Relaxed structures from a DFT study of NH2 adsorbed on bare TiN(111), ending in Ti

They can include metastable forms and reference structures, such as a clean host or a free molecule. Learned potentials proposed many of the starting structures, and made any amorphous part.

A slab (H2N37O12Ti48, net moment 7.8 μB), relaxed in r2SCAN+rVV10 with the first 48 atoms held:
99
Lattice="10.3475 0 0 -5.1737 8.9612 0 0 0 25" pbc="T T F"
O 1.725 0 5
O 6.898 0 5
O -0.862 1.494 5
O 4.311 1.494 5
O 1.725 2.987 5
O 6.898 2.987 5
O -0.862 4.481 5
O 4.311 4.481 5
O -3.449 5.974 5
O 1.725 5.974 5
O -0.862 7.468 5
O 4.311 7.468 5
Ti 3.449 0 5.95
Ti 8.623 0 5.95
Ti 0.862 1.494 5.95
Ti 6.036 1.494 5.95
Ti -1.725 2.987 5.95
Ti 3.449 2.987 5.95
Ti 0.862 4.481 5.95
Ti 6.036 4.481 5.95
Ti -1.725 5.974 5.95
Ti 3.449 5.974 5.95
Ti -4.311 7.468 5.95
Ti 0.862 7.468 5.95
N 0 0 7.17
N 5.174 0 7.17
N 2.587 1.494 7.17
N 7.761 1.494 7.17
N 0 2.987 7.17
N 5.174 2.987 7.17
N -2.587 4.481 7.17
N 2.587 4.481 7.17
N 0 5.974 7.17
N 5.174 5.974 7.17
N -2.587 7.468 7.17
N 2.587 7.468 7.17
Ti 1.725 0 8.389
Ti 6.898 0 8.389
Ti -0.862 1.494 8.389
Ti 4.311 1.494 8.389
Ti 1.725 2.987 8.389
Ti 6.898 2.987 8.389
Ti -0.862 4.481 8.389
Ti 4.311 4.481 8.389
Ti -3.449 5.974 8.389
Ti 1.725 5.974 8.389
Ti -0.862 7.468 8.389
Ti 4.311 7.468 8.389
N 3.45 0.003 9.63
N 8.625 0.004 9.625
N 0.864 1.497 9.629
N 6.035 1.497 9.629
N -1.722 2.992 9.629
N 3.452 2.991 9.629
N 0.866 4.484 9.629
N 6.038 4.484 9.63
N -1.723 5.976 9.629
N 3.452 5.978 9.628
N -4.31 7.471 9.629
N 0.864 7.472 9.629
Ti 5.173 0.001 10.872
Ti 2.586 1.493 10.863
Ti 7.76 1.494 10.86
Ti 0.001 2.992 10.871
Ti 5.181 2.991 10.873
Ti 2.588 4.487 10.869
Ti 7.756 4.48 10.873
Ti 0.002 5.975 10.863
Ti 5.175 5.971 10.862
Ti -2.59 7.472 10.87
Ti 2.59 7.466 10.868
Ti -5.17 8.96 10.868
N 1.726 0.013 12.082
N 6.896 0.009 12.081
N -0.858 1.504 12.079
N 4.313 1.493 12.087
N 1.724 2.992 12.082
N 6.913 2.977 12.075
N -0.855 4.484 12.085
N 4.315 4.487 12.095
N -3.448 5.976 12.096
N 1.721 5.978 12.081
N -0.856 7.476 12.085
N 4.312 7.481 12.081
Ti 8.613 0.035 13.205
Ti 0.865 1.497 13.211
Ti 6.043 1.521 13.21
Ti -1.729 3.001 13.207
Ti 3.442 2.981 13.2
Ti 0.884 4.5 13.212
Ti 6.03 4.501 13.232
Ti -1.696 5.986 13.202
Ti 3.479 6.009 13.206
Ti 0.886 7.472 13.209
Ti 6.018 7.469 13.205
Ti -1.74 8.96 13.211
N 5.223 5.912 14.648
H 4.496 5.605 15.303
H 5.896 6.373 15.273

A slab (H2N37O12Ti48, net moment 5.4 μB), relaxed in rev-vdW-DF2 with the first 48 atoms held:
99
Lattice="10.362 0 0 -5.181 8.9737 0 0 0 25.035" pbc="T T F"
O 1.727 0 5.007
O 6.908 0 5.007
O -0.863 1.496 5.007
O 4.317 1.496 5.007
O 1.727 2.991 5.007
O 6.908 2.991 5.007
O -0.863 4.487 5.007
O 4.317 4.487 5.007
O -3.454 5.982 5.007
O 1.727 5.982 5.007
O -0.863 7.479 5.007
O 4.317 7.479 5.007
Ti 3.454 0 5.958
Ti 8.635 0 5.958
Ti 0.863 1.496 5.958
Ti 6.045 1.496 5.958
Ti -1.727 2.991 5.958
Ti 3.454 2.991 5.958
Ti 0.863 4.487 5.958
Ti 6.045 4.487 5.958
Ti -1.727 5.982 5.958
Ti 3.454 5.982 5.958
Ti -4.317 7.479 5.958
Ti 0.863 7.479 5.958
N 0 0 7.18
N 5.181 0 7.18
N 2.591 1.496 7.18
N 7.772 1.496 7.18
N 0 2.991 7.18
N 5.181 2.991 7.18
N -2.591 4.487 7.18
N 2.591 4.487 7.18
N 0 5.982 7.18
N 5.181 5.982 7.18
N -2.591 7.479 7.18
N 2.591 7.479 7.18
Ti 1.727 0 8.401
Ti 6.908 0 8.401
Ti -0.863 1.496 8.401
Ti 4.317 1.496 8.401
Ti 1.727 2.991 8.401
Ti 6.908 2.991 8.401
Ti -0.863 4.487 8.401
Ti 4.317 4.487 8.401
Ti -3.454 5.982 8.401
Ti 1.727 5.982 8.401
Ti -0.863 7.479 8.401
Ti 4.317 7.479 8.401
N 3.454 0.002 9.641
N 8.637 0.003 9.637
N 0.865 1.499 9.64
N 6.044 1.499 9.64
N -1.725 2.996 9.64
N 3.456 2.994 9.639
N 0.866 4.49 9.641
N 6.046 4.49 9.641
N -1.726 5.985 9.64
N 3.457 5.986 9.64
N -4.316 7.48 9.64
N 0.865 7.482 9.64
Ti 0.002 0 10.88
Ti 5.18 0.001 10.884
Ti 2.59 1.497 10.877
Ti 7.773 1.494 10.873
Ti 0.001 2.995 10.883
Ti 5.186 2.995 10.884
Ti 2.592 4.491 10.88
Ti 7.768 4.486 10.885
Ti 0 5.984 10.876
Ti 5.182 5.979 10.875
Ti -2.593 7.48 10.881
Ti 2.591 7.477 10.88
N 1.73 0.01 12.11
N 6.906 0.007 12.107
N -0.861 1.504 12.107
N 4.318 1.495 12.111
N 1.726 2.994 12.11
N 6.92 2.979 12.106
N -0.857 4.49 12.111
N 4.32 4.488 12.119
N -3.449 5.985 12.119
N 1.723 5.989 12.11
N -0.86 7.485 12.11
N 4.313 7.494 12.102
Ti 8.623 0.034 13.211
Ti 0.864 1.494 13.218
Ti 6.046 1.516 13.214
Ti -1.73 3.006 13.213
Ti 3.446 2.981 13.206
Ti 0.885 4.503 13.217
Ti 6.037 4.515 13.242
Ti -1.698 5.992 13.208
Ti 3.491 6.01 13.218
Ti 0.879 7.485 13.216
Ti 6.016 7.468 13.215
Ti -1.738 8.972 13.218
N 5.221 5.922 14.675
H 4.487 5.585 15.324
H 5.875 6.405 15.318

A slab (H2N37O12Ti48, net moment 5 μB), relaxed in vdW-DF2 with the first 48 atoms held:
99
Lattice="10.6041 0 0 -5.3021 9.1834 0 0 0 25.62" pbc="T T F"
O 1.768 0 5.124
O 7.069 0 5.124
O -0.883 1.531 5.124
O 4.418 1.531 5.124
O 1.768 3.061 5.124
O 7.069 3.061 5.124
O -0.883 4.592 5.124
O 4.418 4.592 5.124
O -3.535 6.122 5.124
O 1.768 6.122 5.124
O -0.883 7.653 5.124
O 4.418 7.653 5.124
Ti 3.534 0 6.098
Ti 8.837 0 6.098
Ti 0.883 1.531 6.098
Ti 6.186 1.531 6.098
Ti -1.768 3.061 6.098
Ti 3.534 3.061 6.098
Ti 0.883 4.592 6.098
Ti 6.186 4.592 6.098
Ti -1.768 6.122 6.098
Ti 3.534 6.122 6.098
Ti -4.418 7.653 6.098
Ti 0.883 7.653 6.098
N 0 0 7.348
N 5.302 0 7.348
N 2.651 1.531 7.348
N 7.953 1.531 7.348
N 0 3.061 7.348
N 5.302 3.061 7.348
N -2.651 4.592 7.348
N 2.651 4.592 7.348
N 0 6.122 7.348
N 5.302 6.122 7.348
N -2.651 7.653 7.348
N 2.651 7.653 7.348
Ti 1.768 0 8.597
Ti 7.069 0 8.597
Ti -0.883 1.531 8.597
Ti 4.418 1.531 8.597
Ti 1.768 3.061 8.597
Ti 7.069 3.061 8.597
Ti -0.883 4.592 8.597
Ti 4.418 4.592 8.597
Ti -3.535 6.122 8.597
Ti 1.768 6.122 8.597
Ti -0.883 7.653 8.597
Ti 4.418 7.653 8.597
N 3.534 0.001 9.862
N 8.838 0.002 9.858
N 0.884 1.533 9.861
N 6.185 1.534 9.862
N -1.766 3.066 9.861
N 3.537 3.064 9.861
N 0.887 4.595 9.862
N 6.187 4.595 9.864
N -1.767 6.124 9.862
N 3.539 6.125 9.863
N -4.418 7.653 9.864
N 0.886 7.656 9.861
Ti 5.3 0.001 11.135
Ti 2.648 1.529 11.127
Ti 7.954 1.529 11.122
Ti 0.001 3.065 11.135
Ti 5.307 3.066 11.135
Ti 2.654 4.597 11.131
Ti 7.948 4.591 11.136
Ti 0.001 6.124 11.126
Ti 5.304 6.115 11.133
Ti -2.655 7.654 11.131
Ti 2.655 7.651 11.132
Ti -5.301 9.181 11.131
N 1.771 0.011 12.39
N 7.066 0.007 12.387
N -0.882 1.539 12.386
N 4.418 1.529 12.391
N 7.082 3.046 12.382
N 1.766 3.064 12.39
N -0.877 4.594 12.391
N 4.421 4.594 12.41
N -3.533 6.124 12.411
N 1.761 6.128 12.39
N -0.88 7.659 12.39
N 4.415 7.665 12.39
Ti 8.821 0.039 13.519
Ti 0.882 1.528 13.526
Ti 6.187 1.553 13.522
Ti 3.524 3.047 13.51
Ti -1.774 3.078 13.52
Ti 0.906 4.608 13.525
Ti -1.733 6.131 13.512
Ti 3.553 6.156 13.53
Ti 0.9 7.66 13.524
Ti 6.16 7.663 13.525
Ti -1.778 9.181 13.526
Ti 6.186 4.604 13.559
N 5.361 6.027 15.016
H 4.64 5.693 15.668
H 6.018 6.501 15.651

A slab (H2N37O12Ti48, net moment 6.4 μB), relaxed in RPBE with the first 48 atoms held:
99
Lattice="10.4686 0 0 -5.2343 9.066 0 0 0 25.2925" pbc="T T F"
O 1.745 0 5.059
O 6.979 0 5.059
O -0.872 1.512 5.059
O 4.361 1.512 5.059
O 1.745 3.022 5.059
O 6.979 3.022 5.059
O -0.872 4.533 5.059
O 4.361 4.533 5.059
O -3.489 6.044 5.059
O 1.745 6.044 5.059
O -0.872 7.555 5.059
O 4.361 7.555 5.059
Ti 3.489 0 6.02
Ti 8.724 0 6.02
Ti 0.872 1.512 6.02
Ti 6.107 1.512 6.02
Ti -1.745 3.022 6.02
Ti 3.489 3.022 6.02
Ti 0.872 4.533 6.02
Ti 6.107 4.533 6.02
Ti -1.745 6.044 6.02
Ti 3.489 6.044 6.02
Ti -4.361 7.555 6.02
Ti 0.872 7.555 6.02
N 0 0 7.254
N 5.234 0 7.254
N 2.617 1.512 7.254
N 7.852 1.512 7.254
N 0 3.022 7.254
N 5.234 3.022 7.254
N -2.617 4.533 7.254
N 2.617 4.533 7.254
N 0 6.044 7.254
N 5.234 6.044 7.254
N -2.617 7.555 7.254
N 2.617 7.555 7.254
Ti 1.745 0 8.487
Ti 6.979 0 8.487
Ti -0.872 1.512 8.487
Ti 4.361 1.512 8.487
Ti 1.745 3.022 8.487
Ti 6.979 3.022 8.487
Ti -0.872 4.533 8.487
Ti 4.361 4.533 8.487
Ti -3.489 6.044 8.487
Ti 1.745 6.044 8.487
Ti -0.872 7.555 8.487
Ti 4.361 7.555 8.487
N 3.49 0.002 9.741
N 8.726 0.003 9.736
N 0.874 1.515 9.739
N 6.106 1.514 9.74
N -1.742 3.027 9.74
N 3.492 3.025 9.739
N 0.876 4.537 9.741
N 6.109 4.536 9.742
N -1.743 6.046 9.739
N 3.493 6.047 9.74
N -4.361 7.557 9.74
N 0.874 7.559 9.739
Ti 5.233 0.002 10.997
Ti 2.616 1.511 10.99
Ti 7.852 1.51 10.986
Ti 0.001 3.026 10.997
Ti 5.241 3.027 10.998
Ti 2.619 4.539 10.994
Ti 7.848 4.532 10.999
Ti 0.001 6.045 10.989
Ti 5.236 6.04 10.989
Ti -2.62 7.558 10.995
Ti 2.619 7.554 10.993
Ti -5.231 9.065 10.994
N 1.748 0.01 12.233
N 6.977 0.008 12.231
N -0.869 1.52 12.23
N 4.363 1.511 12.235
N 1.744 3.026 12.233
N 6.991 3.011 12.229
N -0.865 4.537 12.235
N 4.365 4.536 12.247
N -3.485 6.047 12.247
N 1.741 6.051 12.233
N -0.868 7.563 12.233
N 4.359 7.57 12.23
Ti 8.712 0.037 13.344
Ti 6.109 1.532 13.348
Ti -1.748 3.038 13.347
Ti 3.48 3.011 13.339
Ti -1.713 6.055 13.34
Ti 3.523 6.075 13.349
Ti 0.889 7.563 13.349
Ti 6.081 7.553 13.347
Ti 3.48 0 13.352
Ti 0.874 1.511 13.351
Ti 0.895 4.551 13.35
Ti 6.101 4.561 13.378
N 5.29 5.954 14.846
H 4.559 5.622 15.494
H 5.943 6.44 15.481
